Relaxed structures: Fm-3m LaMg3(110) on Fm-3m Cu(110)

2 cells of LaMg3(110) on 9 of Cu(110), with [001] along [1-1-4]; the film is strained by +1.4% and +1.4% in the plane and −0.7% along its normal. The learned potential PET-MAD placed the film on the substrate, for up to three pairs of terminations. DFT then relaxed up to 6 Å on each side of the interface, with the rest of the substrate held and the rest of the film rigid, and the same atoms of each slab alone.

The interface (90 Cu, 10 La and 30 Mg atoms), relaxed in r2SCAN+rVV10:
130
Lattice="2.5239 7.1388 0 -10.0957 3.5694 0 0 0 38.4" pbc="T T F"
Cu -3.782 1.783 7.335
Cu -1.258 1.783 7.335
Cu -8.83 5.352 7.335
Cu -6.306 5.352 7.335
Cu -3.782 5.352 7.335
Cu -1.258 5.352 7.335
Cu 1.266 5.352 7.335
Cu -6.306 8.921 7.335
Cu -3.782 8.921 7.335
Cu -10.092 3.568 8.47
Cu -7.568 3.568 8.47
Cu -5.044 3.568 8.47
Cu -2.52 3.568 8.47
Cu 0.004 3.568 8.47
Cu -7.568 7.137 8.47
Cu -5.044 7.137 8.47
Cu -2.52 7.137 8.47
Cu 0.004 7.137 8.47
Cu -3.781 1.785 9.767
Cu -1.257 1.785 9.767
Cu -8.829 5.354 9.767
Cu -6.305 5.354 9.767
Cu -3.781 5.354 9.767
Cu -1.257 5.354 9.767
Cu 1.267 5.354 9.767
Cu -6.305 8.924 9.767
Cu -3.781 8.924 9.767
Cu -10.094 3.569 11.002
Cu -7.57 3.569 11.002
Cu -5.046 3.569 11.002
Cu -2.523 3.569 11.002
Cu 0.001 3.569 11.002
Cu -7.57 7.139 11.002
Cu -5.046 7.139 11.002
Cu -2.523 7.139 11.002
Cu 0.001 7.139 11.002
Cu -3.786 1.785 12.241
Cu -1.262 1.785 12.241
Cu -8.834 5.354 12.241
Cu -6.31 5.354 12.241
Cu -3.786 5.354 12.241
Cu -1.262 5.354 12.241
Cu 1.262 5.354 12.241
Cu -6.31 8.924 12.241
Cu -3.786 8.923 12.241
Cu -0.003 0.004 13.501
Cu -7.574 3.579 13.514
Cu -5.051 3.572 13.498
Cu -2.523 3.572 13.501
Cu -0.002 3.569 13.517
Cu -7.576 7.135 13.504
Cu -5.046 7.135 13.498
Cu -2.522 7.129 13.516
Cu 0.002 7.133 13.502
Cu -3.794 1.781 14.758
Cu -1.263 1.78 14.768
Cu -1.257 5.348 14.797
Cu -8.843 5.36 14.795
Cu -6.314 5.36 14.774
Cu -3.786 5.351 14.774
Cu 1.258 5.354 14.767
Cu -6.305 8.922 14.754
Cu -3.786 8.921 14.763
Cu -7.55 3.601 16.03
Cu -5.048 3.584 15.994
Cu -2.524 3.561 15.994
Cu -7.581 7.149 16.007
Cu -5.05 7.124 15.998
Cu -2.546 7.102 16.039
Cu -0.027 7.144 16.007
Cu -7.55 10.696 16.004
Cu -0.006 3.566 16.056
Cu -3.854 1.709 17.248
Cu -6.251 8.987 17.236
Cu -1.178 1.679 17.274
Cu 1.17 5.442 17.273
Cu -3.784 8.918 17.273
Cu -3.778 5.349 17.358
Cu -1.311 5.343 17.415
Cu -8.787 5.355 17.402
Cu -6.324 5.372 17.352
Cu -2.511 3.262 18.372
Cu -4.973 3.566 18.439
Cu -7.588 7.449 18.408
Cu -5.134 7.164 18.456
Cu -7.51 10.62 18.549
Cu -7.476 3.52 18.564
Cu -0.004 3.548 18.566
Cu -2.626 7.171 18.597
Cu -0.067 7.211 18.556
Mg -0.931 1.679 20.196
Mg 0.91 5.398 20.19
La -2.483 4.748 20.52
La -7.616 5.836 20.5
Mg -6.264 9.582 20.653
Mg -5.748 3.223 20.764
Mg -4.368 7.282 20.814
Mg -1.296 8.06 20.757
Mg 0.014 3.497 23.14
Mg -3.13 2.691 23.193
La 1.272 7.072 23.186
Mg -6.933 7.88 23.184
Mg -8.172 4.332 23.32
Mg -5.04 5.271 23.29
Mg -1.893 6.207 23.341
La -3.765 8.843 23.462
Mg -0.613 1.728 25.911
Mg -5.661 3.513 25.911
La -2.513 4.385 25.911
Mg 0.634 5.257 25.911
La -7.561 6.169 25.911
Mg -4.414 7.041 25.911
Mg -1.25 7.956 25.912
Mg -6.298 9.74 25.912
Mg -3.143 2.591 28.458
Mg 0.014 3.489 28.534
Mg -8.191 4.376 28.458
Mg -5.034 5.274 28.534
Mg -1.876 6.177 28.459
Mg -6.924 7.961 28.459
La 1.275 7.064 28.555
La -3.773 8.849 28.555
Mg -1.252 7.952 30.892
Mg -6.3 9.737 30.892
La -2.518 4.383 31.036
La -7.566 6.168 31.036
Mg -0.642 1.651 31.217
Mg -5.689 3.436 31.217
Mg 0.656 5.331 31.207
Mg -4.392 7.116 31.207

The strained slab of Fm-3m LaMg3(110) alone (10 La and 30 Mg atoms), relaxed in r2SCAN+rVV10:
40
Lattice="2.5239 7.1388 0 -10.0957 3.5694 0 0 0 24" pbc="T T F"
Mg -0.641 1.66 6.632
Mg -5.689 3.443 6.63
Mg 0.647 5.303 6.638
Mg -4.4 7.089 6.632
La -2.521 4.374 6.791
La -7.568 6.157 6.79
Mg -1.257 7.943 6.977
Mg -6.306 9.729 6.976
Mg 0.005 3.48 9.345
Mg -5.042 5.266 9.343
La 1.27 7.053 9.316
La -3.779 8.836 9.315
Mg -3.155 2.569 9.426
Mg -8.202 4.354 9.426
Mg -1.877 6.179 9.427
Mg -6.927 7.963 9.425
Mg -0.622 1.72 12.008
Mg -5.67 3.504 12.008
La -2.523 4.376 12.008
Mg 0.625 5.248 12.008
La -7.571 6.161 12.008
Mg -4.423 7.033 12.008
Mg -1.26 7.947 12.009
Mg -6.308 9.732 12.009
Mg -3.153 2.582 14.555
Mg 0.004 3.48 14.631
Mg -8.201 4.367 14.555
Mg -5.043 5.265 14.631
Mg -1.886 6.168 14.556
Mg -6.934 7.953 14.556
La 1.266 7.056 14.652
La -3.782 8.84 14.652
Mg -1.262 7.944 16.989
Mg -6.31 9.728 16.989
La -2.527 4.374 17.134
La -7.575 6.159 17.134
Mg -0.651 1.642 17.314
Mg -5.699 3.427 17.314
Mg 0.646 5.323 17.304
Mg -4.402 7.107 17.304
